Relaxed structures from a DFT study of AlEt3 adsorbed on hydroxylated α-Al2O3(0001), with 15.3 bridging OH per nm²

They can include metastable forms and reference structures, such as a clean host or a free molecule. Learned potentials proposed many of the starting structures, and made any amorphous part.

A slab (Al50C6H36O84), relaxed in r2SCAN+rVV10 with the first 35 atoms held:
176
Lattice="12.5758 0 0 -6.2879 10.891 0 0 0 28" pbc="T T F"
Al 0.001 0 5
Al 8.085 1.556 5
Al 3.594 3.112 5
Al -0.897 4.668 5
Al 7.187 6.224 5
Al 2.696 7.78 5
Al -1.796 9.335 5
O 11.002 0.59 5.137
O 1.299 1.069 5.137
O 3.871 1.453 5.137
O 6.511 2.146 5.137
O 9.383 2.625 5.137
O -0.621 3.009 5.137
O 2.019 3.702 5.137
O 4.892 4.181 5.137
O 7.464 4.565 5.137
O -2.472 5.258 5.137
O 0.401 5.737 5.137
O 2.972 6.121 5.137
O 5.612 6.814 5.137
O -4.091 7.293 5.137
O -1.519 7.677 5.137
O 1.121 8.369 5.137
O 3.994 8.848 5.137
O 6.565 9.233 5.137
O -3.37 9.925 5.137
O -0.498 10.404 5.137
O 2.074 10.789 5.137
Al 5.391 1.038 6.002
Al 0.899 2.594 6.002
Al 8.984 4.149 6.002
Al 4.492 5.705 6.002
Al 0.001 7.261 6.002
Al -4.49 8.817 6.002
Al 3.594 10.373 6.002
Al 2.696 0.52 6.282
Al 10.78 2.076 6.28
Al 6.288 3.63 6.282
Al 1.797 5.186 6.282
Al -2.692 6.742 6.281
Al 5.39 8.299 6.28
Al 0.898 9.854 6.28
O 4.275 0.065 7.279
O 6.788 0.56 7.275
O 9.597 0.933 7.277
O -0.216 1.621 7.277
O 2.298 2.114 7.278
O 5.106 2.491 7.279
O 7.869 3.179 7.279
O 10.383 3.671 7.277
O 0.616 4.043 7.279
O 3.379 4.733 7.28
O 5.891 5.232 7.284
O 8.702 5.604 7.282
O -1.114 6.287 7.28
O 1.398 6.782 7.274
O 4.212 7.157 7.284
O 6.971 7.843 7.283
O -3.094 8.335 7.28
O -0.285 8.711 7.277
O 2.477 9.401 7.276
O 4.994 9.893 7.277
O -4.778 10.264 7.282
Al -0.002 0.003 8.149
Al 8.083 1.556 8.149
Al 7.192 6.223 8.146
Al 2.689 7.777 8.148
Al 3.595 3.112 8.154
Al -0.894 4.664 8.153
Al -1.794 9.333 8.152
Al 5.387 1.037 8.612
Al 0.899 2.592 8.613
Al 8.987 4.146 8.611
Al 4.491 5.709 8.618
Al -0.004 7.258 8.613
Al -4.491 8.819 8.611
Al 3.585 10.38 8.604
O 3.793 8.746 9.448
O 8.358 0.121 9.459
O 11.19 0.475 9.459
O 1.113 0.954 9.459
O 3.871 1.679 9.464
O 6.694 2.034 9.463
O 9.201 2.516 9.462
O -0.62 3.228 9.464
O 2.206 3.587 9.468
O 4.71 4.082 9.471
O 7.458 4.787 9.455
O -2.283 5.144 9.463
O 0.218 5.628 9.467
O 2.966 6.343 9.456
O 5.815 6.717 9.495
O 8.291 7.197 9.49
O -1.523 7.896 9.465
O 1.301 8.253 9.465
O 6.56 9.431 9.477
O -3.183 9.81 9.462
O -0.683 10.296 9.461
Al 2.702 0.515 10.39
Al 10.785 2.068 10.391
Al 6.288 3.624 10.39
Al 1.801 5.183 10.393
Al -2.68 6.734 10.399
Al 5.345 8.312 10.358
Al 0.897 9.851 10.386
Al -0.011 0.017 10.722
Al 8.064 1.571 10.718
Al 3.571 3.126 10.731
Al -0.914 4.683 10.726
Al 7.19 6.213 10.71
Al 2.669 7.795 10.723
Al -1.815 9.351 10.723
O 8.726 5.751 11.544
O 4.238 7.334 11.516
O -4.756 10.418 11.534
O 6.933 0.446 11.601
O 9.604 1.094 11.567
O -0.422 1.529 11.627
O 2.441 1.993 11.604
O 5.118 2.666 11.571
O 7.668 3.099 11.606
O -2.044 3.55 11.604
H 8.424 3.71 11.624
O 0.627 4.21 11.569
O 3.174 4.652 11.626
O 6.054 5.13 11.626
H 3.933 5.259 11.64
O -1.313 6.206 11.626
O 1.558 6.667 11.616
O -2.949 8.223 11.608
H 7.597 8.394 11.632
O -0.275 8.875 11.565
O 2.271 9.325 11.61
O 5.141 9.769 11.569
H 3.016 9.95 11.626
O -2.213 10.875 11.617
H 4.831 0.595 11.65
H 0.331 2.143 11.664
H -0.561 6.821 11.657
O 6.863 7.751 11.787
H 7.299 0.173 12.445
H 9.762 1.351 12.476
H 2.783 1.707 12.454
H 5.284 2.897 12.485
H -1.683 3.287 12.453
H 0.793 4.452 12.479
H 6.422 4.831 12.463
H 8.847 5.967 12.473
H 1.932 6.399 12.46
H 4.438 7.389 12.457
H -2.611 7.949 12.465
H -0.108 9.107 12.478
H 5.311 9.617 12.501
H -4.614 10.573 12.468
H 7.866 4.334 13.729
Al 6.757 7.672 13.718
H 3.376 8.585 13.74
H -3.35 9.921 13.728
H 4.468 6.261 13.998
H -5.915 10.338 14.006
H -3.461 6.469 14.241
C 4.934 7.166 14.411
C 8.055 6.377 14.528
C -5.395 9.483 14.463
C 7.685 4.891 14.653
C 3.869 8.251 14.658
C -3.907 9.825 14.666
H 6.627 4.766 14.905
H 4.315 9.139 15.114
H -3.406 9.037 15.233
H -3.756 10.757 15.223
H 3.075 7.914 15.333
H 8.255 4.374 15.431
H 5.287 6.829 15.399
H 8.055 6.805 15.544
H 6.72 9.42 15.461

A slab (Al50C6H36O84), relaxed in r2SCAN+rVV10 with the first 35 atoms held:
176
Lattice="12.5758 0 0 -6.2879 10.891 0 0 0 28" pbc="T T F"
Al 0.001 0 5
Al 8.085 1.556 5
Al 3.594 3.112 5
Al -0.897 4.668 5
Al 7.187 6.224 5
Al 2.696 7.78 5
Al -1.796 9.335 5
O 11.002 0.59 5.137
O 1.299 1.069 5.137
O 3.871 1.453 5.137
O 6.511 2.146 5.137
O 9.383 2.625 5.137
O -0.621 3.009 5.137
O 2.019 3.702 5.137
O 4.892 4.181 5.137
O 7.464 4.565 5.137
O -2.472 5.258 5.137
O 0.401 5.737 5.137
O 2.972 6.121 5.137
O 5.612 6.814 5.137
O -4.091 7.293 5.137
O -1.519 7.677 5.137
O 1.121 8.369 5.137
O 3.994 8.848 5.137
O 6.565 9.233 5.137
O -3.37 9.925 5.137
O -0.498 10.404 5.137
O 2.074 10.789 5.137
Al 5.391 1.038 6.002
Al 0.899 2.594 6.002
Al 8.984 4.149 6.002
Al 4.492 5.705 6.002
Al 0.001 7.261 6.002
Al -4.49 8.817 6.002
Al 3.594 10.373 6.002
Al 2.696 0.518 6.281
Al 10.782 2.075 6.28
Al 6.288 3.631 6.28
Al 1.796 5.187 6.28
Al -2.693 6.743 6.282
Al 5.391 8.299 6.28
Al 0.898 9.853 6.282
O 4.278 0.066 7.28
O 6.789 0.565 7.284
O 9.6 0.936 7.281
O -0.215 1.62 7.279
O 2.298 2.115 7.275
O 5.111 2.49 7.284
O 7.869 3.175 7.283
O 10.38 3.668 7.28
O 0.614 4.044 7.278
O 3.375 4.734 7.276
O 5.891 5.226 7.277
O 8.696 5.596 7.282
O -1.114 6.289 7.279
O 1.399 6.784 7.278
O 4.207 7.157 7.278
O 6.97 7.844 7.277
O -3.091 8.337 7.277
O -0.283 8.714 7.279
O 2.479 9.402 7.28
O 4.992 9.894 7.276
O -4.773 10.267 7.277
Al 8.091 1.556 8.146
Al 3.589 3.111 8.148
Al 7.184 6.225 8.15
Al -0.896 4.666 8.153
Al 2.694 7.78 8.153
Al -1.794 9.335 8.153
Al -6.284 10.888 8.151
Al 5.39 1.04 8.617
Al 0.895 2.591 8.613
Al 8.984 4.152 8.61
Al 4.483 5.714 8.605
Al -0.001 7.26 8.613
Al -4.491 8.814 8.612
Al 3.596 10.371 8.612
O 4.691 4.08 9.448
O 8.354 0.12 9.454
O 11.193 0.476 9.46
O 1.119 0.961 9.463
O 3.869 1.677 9.459
O 6.709 2.051 9.498
O 9.189 2.529 9.488
O -0.623 3.23 9.464
O 2.201 3.587 9.467
O 7.455 4.763 9.477
O -2.281 5.143 9.459
O 0.216 5.629 9.465
O 2.969 6.346 9.463
O 5.8 6.698 9.46
O 8.3 7.176 9.458
O -1.518 7.9 9.464
O 1.305 8.258 9.467
O 3.809 8.742 9.466
O 6.566 9.452 9.462
O -3.184 9.809 9.464
O -0.679 10.304 9.469
Al 2.7 0.514 10.389
Al 10.796 2.067 10.396
Al 6.242 3.644 10.358
Al 1.797 5.184 10.391
Al -2.687 6.737 10.39
Al 5.395 8.293 10.39
Al 0.898 9.849 10.395
Al 12.562 0.014 10.722
Al 8.087 1.547 10.709
Al 3.567 3.127 10.724
Al -0.916 4.684 10.725
Al 7.178 6.241 10.722
Al 2.674 7.798 10.724
Al -1.819 9.347 10.727
O 9.626 1.079 11.529
O 5.136 2.67 11.535
O 8.723 5.749 11.523
O 6.95 0.464 11.622
H 4.83 0.596 11.623
O -0.41 1.539 11.618
O 2.457 1.997 11.615
O -2.051 3.554 11.605
H 8.508 3.723 11.617
O 0.624 4.207 11.566
O 3.172 4.653 11.62
O 6.044 5.1 11.57
H 3.913 5.282 11.633
O -1.319 6.204 11.625
O 1.545 6.668 11.605
O 4.216 7.32 11.572
O 6.766 7.757 11.62
O -2.953 8.219 11.597
O -0.275 8.89 11.573
O 2.273 9.323 11.621
O 5.145 9.776 11.606
H 3.027 9.937 11.645
O -4.761 10.432 11.567
O -2.214 10.877 11.613
H 0.341 2.155 11.652
H -0.565 6.817 11.66
H 7.521 8.368 11.657
O 7.772 3.086 11.785
H 1.912 6.395 12.449
H 7.321 0.183 12.464
H 9.755 1.239 12.466
H 2.832 1.728 12.458
H 5.294 2.866 12.466
H -1.723 3.289 12.469
H 0.79 4.435 12.48
H 6.175 4.945 12.508
H 8.905 5.827 12.46
H 4.372 7.59 12.477
H -2.629 7.933 12.454
H -0.117 9.131 12.486
H 5.518 9.51 12.451
H -4.595 10.678 12.477
H 4.89 1.081 13.703
Al 7.717 3.018 13.718
H 7.353 6.428 13.717
H 10.888 1.577 13.848
H 9.486 4.978 14.018
H 8.589 0.476 14.062
H 5.084 3.633 14.117
C 8.756 1.478 14.482
C 5.847 2.915 14.458
C 8.518 4.696 14.461
C 5.205 1.531 14.647
C 10.263 1.667 14.746
C 7.63 5.938 14.655
H 5.916 0.832 15.096
H 10.467 2.656 15.166
H 6.693 5.671 15.152
H 4.328 1.556 15.303
H 8.104 6.707 15.275
H 10.661 0.932 15.453
H 8.266 1.418 15.467
H 6.095 3.307 15.458
H 8.806 4.347 15.466

A slab (Al50C6H36O84), relaxed in r2SCAN+rVV10 with the first 35 atoms held:
176
Lattice="12.5758 0 0 -6.2879 10.891 0 0 0 28" pbc="T T F"
Al 0.001 0 5
Al 8.085 1.556 5
Al 3.594 3.112 5
Al -0.897 4.668 5
Al 7.187 6.224 5
Al 2.696 7.78 5
Al -1.796 9.335 5
O 11.002 0.59 5.137
O 1.299 1.069 5.137
O 3.871 1.453 5.137
O 6.511 2.146 5.137
O 9.383 2.625 5.137
O -0.621 3.009 5.137
O 2.019 3.702 5.137
O 4.892 4.181 5.137
O 7.464 4.565 5.137
O -2.472 5.258 5.137
O 0.401 5.737 5.137
O 2.972 6.121 5.137
O 5.612 6.814 5.137
O -4.091 7.293 5.137
O -1.519 7.677 5.137
O 1.121 8.369 5.137
O 3.994 8.848 5.137
O 6.565 9.233 5.137
O -3.37 9.925 5.137
O -0.498 10.404 5.137
O 2.074 10.789 5.137
Al 5.391 1.038 6.002
Al 0.899 2.594 6.002
Al 8.984 4.149 6.002
Al 4.492 5.705 6.002
Al 0.001 7.261 6.002
Al -4.49 8.817 6.002
Al 3.594 10.373 6.002
Al 2.695 0.518 6.282
Al 10.78 2.074 6.281
Al 6.291 3.631 6.281
Al 1.797 5.187 6.28
Al -2.695 6.743 6.281
Al 5.391 8.299 6.282
Al 0.899 9.855 6.28
O 4.276 0.067 7.281
O 6.789 0.558 7.276
O 9.598 0.931 7.277
O -0.214 1.622 7.28
O 2.297 2.121 7.284
O 5.109 2.492 7.282
O 7.869 3.176 7.279
O 10.382 3.67 7.275
O 0.62 4.045 7.285
O 3.377 4.731 7.284
O 5.888 5.223 7.28
O 8.698 5.6 7.278
O -1.116 6.29 7.277
O 1.4 6.782 7.278
O 4.204 7.152 7.282
O 6.971 7.844 7.279
O -3.092 8.339 7.278
O -0.284 8.713 7.279
O 2.478 9.4 7.277
O 4.993 9.893 7.277
O -4.774 10.27 7.279
Al 3.6 3.111 8.146
Al -0.903 4.666 8.148
Al 0.002 0 8.152
Al 8.088 1.553 8.151
Al 7.188 6.222 8.153
Al 2.693 7.781 8.15
Al -1.797 9.336 8.153
Al 5.393 1.035 8.613
Al 0.898 2.596 8.616
Al 8.979 4.147 8.613
Al 4.492 5.707 8.611
Al -0.008 7.27 8.606
Al -4.492 8.815 8.613
Al 3.593 10.37 8.612
O 0.199 5.636 9.449
O 8.363 0.116 9.463
O 11.189 0.474 9.462
O 1.118 0.969 9.468
O 3.863 1.675 9.454
O 6.701 2.031 9.461
O 9.202 2.516 9.463
O -0.624 3.233 9.457
O 2.219 3.606 9.498
O 4.698 4.084 9.489
O 7.461 4.785 9.464
O -2.291 5.142 9.467
O 2.965 6.318 9.478
O 5.803 6.699 9.46
O 8.301 7.185 9.465
O -1.522 7.901 9.463
O 1.309 8.253 9.462
O 3.807 8.733 9.456
O 6.567 9.457 9.463
O -3.187 9.814 9.467
O -0.682 10.297 9.466
Al 2.695 0.513 10.394
Al 10.783 2.07 10.387
Al 6.305 3.623 10.398
Al 1.75 5.2 10.358
Al -2.695 6.739 10.391
Al 5.397 8.294 10.388
Al 0.905 9.847 10.392
Al 12.553 0.013 10.725
Al 8.07 1.569 10.722
Al 3.596 3.102 10.71
Al -0.925 4.682 10.724
Al 7.167 6.24 10.726
Al 2.686 7.796 10.723
Al -1.817 9.354 10.724
O 5.134 2.635 11.534
O 0.643 4.221 11.531
O 4.232 7.308 11.524
O 6.943 0.439 11.607
H 4.824 0.601 11.645
O 9.611 1.096 11.566
O -0.418 1.542 11.608
O 2.462 2.019 11.625
H 0.335 2.156 11.616
O 7.675 3.094 11.617
O -2.036 3.552 11.615
O 6.034 5.109 11.606
H 4.013 5.278 11.627
O 8.708 5.763 11.566
O -1.32 6.207 11.621
O 1.553 6.655 11.573
H -0.577 6.834 11.637
O 6.767 7.762 11.624
O -2.947 8.223 11.605
O -0.277 8.876 11.572
O 2.274 9.308 11.628
O 5.134 9.775 11.598
O -4.767 10.447 11.573
O -2.218 10.879 11.622
H 8.427 3.71 11.651
H 7.521 8.373 11.657
H 3.029 9.92 11.663
O 3.278 4.638 11.79
H -2.58 7.951 12.449
H 7.317 0.173 12.45
H 9.778 1.344 12.475
H 2.836 1.729 12.462
H 5.258 2.808 12.469
H -1.659 3.281 12.456
H 0.805 4.395 12.466
H 6.364 4.843 12.469
H 8.875 5.99 12.48
H 1.716 6.495 12.505
H 4.397 7.438 12.459
H -0.12 9.145 12.477
H 5.469 9.489 12.45
H -4.61 10.689 12.485
H 0.442 2.504 13.686
Al 3.198 4.564 13.723
H 6.431 3.172 13.824
H 4.932 6.479 14.001
H 3.322 7.186 14.023
H 4.165 2.079 14.126
H 0.546 5.054 14.121
C 3.908 6.322 14.374
C 4.317 3.098 14.512
C 1.335 4.361 14.457
C 0.749 2.952 14.632
C 5.825 3.34 14.722
H 6.021 4.368 15.042
H 1.491 2.276 15.068
H -0.122 2.934 15.297
H 6.253 2.683 15.486
H 3.855 3.053 15.51
H 1.563 4.752 15.461
C 3.94 6.38 15.911
H 4.474 5.527 16.339
H 2.932 6.361 16.33
H 4.426 7.284 16.293

A slab (Al50C6H36O84), relaxed in r2SCAN+rVV10 with the first 35 atoms held:
176
Lattice="12.5758 0 0 -6.2879 10.891 0 0 0 28" pbc="T T F"
Al 0.001 0 5
Al 8.085 1.556 5
Al 3.594 3.112 5
Al -0.897 4.668 5
Al 7.187 6.224 5
Al 2.696 7.78 5
Al -1.796 9.335 5
O 11.002 0.59 5.137
O 1.299 1.069 5.137
O 3.871 1.453 5.137
O 6.511 2.146 5.137
O 9.383 2.625 5.137
O -0.621 3.009 5.137
O 2.019 3.702 5.137
O 4.892 4.181 5.137
O 7.464 4.565 5.137
O -2.472 5.258 5.137
O 0.401 5.737 5.137
O 2.972 6.121 5.137
O 5.612 6.814 5.137
O -4.091 7.293 5.137
O -1.519 7.677 5.137
O 1.121 8.369 5.137
O 3.994 8.848 5.137
O 6.565 9.233 5.137
O -3.37 9.925 5.137
O -0.498 10.404 5.137
O 2.074 10.789 5.137
Al 5.391 1.038 6.002
Al 0.899 2.594 6.002
Al 8.984 4.149 6.002
Al 4.492 5.705 6.002
Al 0.001 7.261 6.002
Al -4.49 8.817 6.002
Al 3.594 10.373 6.002
Al 2.696 0.519 6.281
Al 10.778 2.074 6.28
Al 6.289 3.632 6.282
Al 1.798 5.188 6.28
Al -2.695 6.743 6.283
Al 5.391 8.298 6.282
Al 0.9 9.854 6.28
O 4.276 0.064 7.282
O 6.787 0.556 7.277
O 9.595 0.931 7.277
O -0.218 1.622 7.279
O 2.298 2.115 7.279
O 5.103 2.485 7.279
O 7.869 3.178 7.277
O 10.383 3.67 7.278
O 0.612 4.044 7.281
O 3.377 4.732 7.278
O 5.894 5.228 7.277
O 8.702 5.603 7.278
O -1.112 6.288 7.283
O 1.399 6.779 7.279
O 4.209 7.155 7.277
O 6.973 7.849 7.281
O -3.092 8.346 7.284
O -0.282 8.713 7.281
O 2.479 9.398 7.279
O 4.992 9.893 7.276
O -4.771 10.272 7.287
Al -1.79 9.336 8.148
Al 8.084 1.554 8.151
Al 3.593 3.112 8.15
Al -0.902 4.666 8.151
Al 7.191 6.228 8.155
Al 2.699 7.775 8.151
Al 6.282 10.889 8.151
Al 5.391 1.038 8.609
Al 0.891 2.6 8.604
Al 8.98 4.15 8.611
Al 4.499 5.704 8.61
Al 0.001 7.256 8.614
Al -4.489 8.826 8.622
Al 3.585 10.368 8.614
O 8.352 0.114 9.462
O 11.18 0.474 9.465
O 1.094 0.98 9.465
O 3.87 1.652 9.475
O 6.702 2.034 9.453
O 9.191 2.515 9.456
O -0.626 3.225 9.475
O 2.206 3.585 9.464
O 4.715 4.066 9.453
O 7.47 4.795 9.463
O -2.285 5.146 9.465
O 0.223 5.62 9.476
O 2.978 6.341 9.458
O 5.801 6.704 9.464
O 8.306 7.194 9.47
O -1.528 7.895 9.456
O 1.309 8.248 9.463
O 3.81 8.739 9.465
O 6.565 9.464 9.464
O -3.177 9.836 9.5
O -0.692 10.303 9.482
Al 2.655 0.547 10.384
Al 10.745 2.058 10.381
Al 6.31 3.635 10.392
Al 1.821 5.177 10.374
Al -2.692 6.736 10.403
Al 5.393 8.3 10.394
Al 0.908 9.84 10.4
Al 12.553 0.025 10.726
Al 8.044 1.567 10.725
Al 3.626 3.123 10.721
Al -0.918 4.677 10.717
Al 7.167 6.245 10.729
Al 2.677 7.79 10.724
Al -1.801 9.33 10.709
O 5.164 2.644 11.514
O -0.265 8.853 11.533
O 6.914 0.437 11.599
H 4.915 0.609 11.598
O 9.579 1.085 11.558
O -0.484 1.532 11.639
O 2.569 1.98 11.64
O 7.675 3.098 11.618
O 10.508 3.559 11.585
H 8.437 3.7 11.646
O 0.627 4.147 11.606
O 3.178 4.643 11.603
O 6.032 5.116 11.594
O 8.709 5.783 11.577
O -1.308 6.194 11.626
O 1.553 6.638 11.607
O 4.218 7.324 11.57
O 6.767 7.773 11.615
O -2.934 8.24 11.617
H 7.521 8.386 11.638
O 2.275 9.31 11.62
O 5.15 9.785 11.616
O -4.754 10.484 11.558
H 0.106 2.294 11.677
H 3.93 5.258 11.657
H -0.566 6.823 11.654
H 3.023 9.928 11.657
O -2.122 10.876 11.754
H 1.764 2.447 11.874
H 1.946 6.384 12.445
H 7.217 0.186 12.476
H 9.767 1.284 12.474
H 5.304 2.685 12.461
H -1.795 3.32 12.472
H 0.742 4.531 12.479
H 6.34 4.828 12.456
H 8.859 6.034 12.489
H 4.385 7.567 12.48
H -2.586 7.999 12.48
H -0.156 9.036 12.468
H 5.527 9.52 12.459
H -4.592 10.749 12.474
H 3.747 3.34 13.708
H -5.011 8.889 13.722
Al -2.23 10.883 13.7
H 0.954 9.382 13.839
H 5.898 1.886 14.011
H 1.446 0.559 14.106
H -1.366 8.317 14.059
C 4.923 1.629 14.455
C -1.188 9.327 14.46
C -4.083 10.737 14.463
C 4.069 2.893 14.652
C -4.711 9.351 14.665
C 0.321 9.497 14.728
H -4.001 8.663 15.132
H 0.536 10.49 15.133
H 3.153 2.653 15.199
H 4.585 3.672 15.225
H 6.98 9.374 15.312
H -1.679 9.286 15.445
H 2.449 0.253 15.459
H 5.208 1.268 15.456
H 0.705 8.769 15.451

The free adsorbate (AlC6H15), relaxed in r2SCAN+rVV10:
22
AlC6H15
Al -0.001 0.002 0.024
C 1.957 2.241 -0.009
C 0.46 1.91 0.007
H 2.15 3.318 -0.003
H 2.472 1.818 0.857
H 2.449 1.832 -0.894
H -0.038 2.38 -0.853
H -0.019 2.384 0.874
C 0.967 -2.812 -0.02
C 1.42 -1.351 0.088
H 0.46 -3.005 -0.968
H 1.801 -3.517 0.048
H 0.26 -3.074 0.771
H 1.981 -1.203 1.022
H 2.156 -1.125 -0.696
C -2.922 0.569 -0.065
C -1.883 -0.556 0.005
H -2.829 1.256 0.779
H -2.803 1.17 -0.97
H -3.949 0.193 -0.062
H -2.028 -1.255 -0.83
H -2.061 -1.175 0.895
